Relaxed structures: Al0.75Ga0.25As0.4375Sb0.5625/Al0.25Ga0.75As0.5Sb0.5 on In0.1875Al0.8125As(001)

Each layer is strained to the substrate's lattice, and an alloy is one quasirandom cell.

Bulk Al0.75Ga0.25As0.4375Sb0.5625, strained in its (001) plane (12 Al, 7 As, 4 Ga and 9 Sb atoms), relaxed in r2SCAN+rVV10:
32
Lattice="8.1232 0 0 0 8.1232 0 0 0 12.218" pbc="T T T"
Al 0.101 4.074 0.657
Al 0.013 8.111 0.765
Al 3.936 4.085 0.858
Al 4.07 8.1 0.962
As 1.956 4.092 2.265
Sb 6.138 4.082 2.268
As 1.981 8.101 2.259
As 6.158 8.09 2.258
Al 2 2.034 3.613
Al 6.11 1.905 3.726
Ga 1.938 6.101 3.721
Ga 6.201 6.191 3.819
Sb 0.032 2.001 5.305
Sb 4.02 1.987 5.285
As 0.041 6.136 5.28
Sb 4.037 6.134 5.287
Ga 0.003 4.166 6.729
Al 0.104 8.022 6.848
Al 4.067 4.06 6.863
Al 3.934 8.122 6.992
Sb 1.977 4.076 8.416
Sb 6.156 4.075 8.426
As 1.961 8.11 8.432
Sb 6.136 8.11 8.43
Al 1.912 1.922 9.934
Al 1.921 6.202 9.945
Al 6.229 2.029 10.058
Ga 6.192 6.093 10.056
As 0.052 1.996 11.532
Sb 4.033 1.998 11.507
As 0.039 6.128 11.507
Sb 4.03 6.128 11.488

A superlattice of the two layers (24 Al, 21 As, 24 Ga and 27 Sb atoms), relaxed in r2SCAN:
96
Lattice="8.1232 0 0 0 8.1232 0 0 0 36.3728" pbc="T T T"
Al 0.073 4.074 0.819
Al 3.991 4.194 0.76
Al 4.061 8.019 0.863
Al 0.01 8.104 0.925
As 2.045 4.114 2.254
Sb 6.08 4.098 2.34
As 2.047 8.084 2.286
As 6.088 8.067 2.287
Al 2.066 2.045 3.6
Al 6.061 1.89 3.741
Ga 1.975 6.094 3.75
Ga 6.178 6.201 3.875
Sb 0.045 2.004 5.245
Sb 4.017 1.982 5.339
As 0.053 6.141 5.281
Sb 4.036 6.133 5.352
Ga 0.012 4.156 6.706
Al 0.106 8.041 6.828
Al 4.076 4.054 6.9
Al 3.926 0 7.033
Sb 1.969 4.071 8.416
Sb 6.179 4.071 8.427
As 1.942 8.113 8.435
Sb 6.146 8.116 8.431
Al 1.91 1.921 9.927
Al 1.92 6.202 9.935
Ga 6.201 6.092 10.05
Al 6.238 2.032 10.059
As 0.06 1.996 11.521
Sb 4.03 2.002 11.489
As 0.049 6.127 11.495
Sb 4.029 6.129 11.478
Al 0.118 4.074 12.851
Al 0.016 8.111 12.958
Al 3.908 4.081 13.061
Al 4.072 8.11 13.162
Sb 6.139 4.074 14.413
As 6.168 8.096 14.445
As 1.943 4.087 14.496
As 1.976 8.109 14.452
Al 1.981 2.013 15.838
Al 6.15 1.927 15.892
Ga 1.93 6.126 15.925
Ga 6.202 6.166 15.959
Sb 4.057 1.982 17.428
Sb 4.061 6.126 17.435
As 0.006 6.148 17.454
Sb 0.016 2.011 17.55
Ga 0.002 4.212 18.939
Ga 4.067 4.053 18.964
Al 8.05 7.995 19.057
Ga 4.093 8.116 19.093
As 6.08 8.059 20.513
Sb 2.037 4.114 20.562
Sb 6.097 4.097 20.551
Sb 2.017 8.082 20.636
Al 6.11 1.887 21.965
Ga 1.995 2.059 22.134
Ga 6.014 6.194 22.106
Ga 2.142 6.077 22.259
Sb 4.1 2.015 23.63
Sb 8.064 1.992 23.692
As 4.122 6.137 23.661
Sb 8.094 6.12 23.684
Ga 4.161 4.173 25.099
Ga 7.989 4.064 25.234
Ga 4.069 8.041 25.199
Ga 0.005 8.111 25.335
Sb 2.056 4.081 26.645
As 6.031 4.095 26.665
As 2.076 8.086 26.662
As 6.057 8.098 26.661
Al 5.989 2.033 28.005
Al 2.15 1.911 28.118
Ga 6.071 6.099 28.099
Ga 2.034 6.182 28.189
As 4.085 6.121 29.546
As 8.082 6.141 29.535
As 4.11 1.989 29.552
Sb 8.092 2.015 29.568
Ga 4.061 4.061 30.885
Ga 0.005 4.197 30.998
Ga 4.159 8.11 30.998
Al 7.977 8.009 31.101
Sb 6.053 4.086 32.536
Sb 2.053 8.089 32.515
Sb 2.074 4.103 32.55
As 6.036 8.066 32.579
Al 6.074 1.92 34.004
Ga 2.038 2.011 34.073
Ga 5.976 6.153 34.121
Ga 2.164 6.125 34.175
Sb 8.109 1.993 35.636
Sb 0.001 6.125 35.609
Sb 4.068 2.013 35.676
As 4.074 6.139 35.673
